Relaxed point defects in CaCu5Al7 (Imm2)

Each is one defect in a periodic cell, named by the atoms that it adds and removes. Nearby atoms may have rearranged, and its site needn't be the most stable one. Unless it was free, the lattice is the bulk crystal's, which may come from another functional.

One Cu vacancy (Al28Ca4Cu19), relaxed in r2SCAN:
51
Lattice="5.0819 0 -8.6548 5.0819 0 8.6548 -5.0819 -8.7039 0" pbc="T T T"
Al 2.549 -4.359 -7.312
Cu 1.27 -6.544 -6.489
Cu 3.801 -2.148 -6.498
Al -0.014 -8.697 -5.611
Al 0.013 -6.201 -4.352
Al 5.083 -2.503 -4.373
Ca 2.546 -4.339 -4.34
Al 2.511 -7.363 -4.195
Al 2.554 -1.316 -4.241
Al 0.023 -8.689 -2.967
Al 5.086 -4.352 -2.35
Al 0.051 -4.414 -2.33
Cu -1.231 -6.52 -2.157
Cu 3.81 -6.497 -2.169
Cu 1.269 -2.207 -2.171
Cu 3.822 -2.193 -2.165
Cu 6.349 -2.188 -2.163
Cu 2.547 -8.698 -1.959
Cu -2.535 -8.699 -1.95
Al 2.563 -4.351 -1.295
Al -2.539 -6.871 -0.052
Al 2.483 -6.857 -0.125
Al 7.62 -1.833 -0.056
Ca 5.068 -8.696 -0.001
Al 2.539 -1.841 -0.047
Ca 5.068 -0.012 0.015
Al -0.023 -5.68 0.095
Al 5.06 -5.677 0.081
Al -0.008 -3.03 0.081
Al 5.072 -3.03 0.076
Al 2.535 -4.359 1.344
Al -2.547 -8.696 1.999
Al 2.535 -8.692 1.973
Cu 1.27 -6.553 2.147
Cu -1.287 -6.548 2.171
Cu 3.797 -6.546 2.157
Cu 1.276 -2.151 2.161
Cu 6.358 -2.153 2.159
Cu 3.805 -2.148 2.166
Cu -0.001 -4.351 2.374
Cu 5.077 -4.348 2.358
Al -0.009 -8.695 3.046
Al -0.008 -6.192 4.283
Ca 2.553 -4.353 4.328
Al 5.083 -2.511 4.285
Al 2.558 -7.378 4.417
Al 2.543 -1.312 4.428
Al -0.017 -8.696 5.683
Cu 1.27 -6.503 6.484
Cu 3.833 -2.233 6.488
Al 2.564 -4.36 7.361
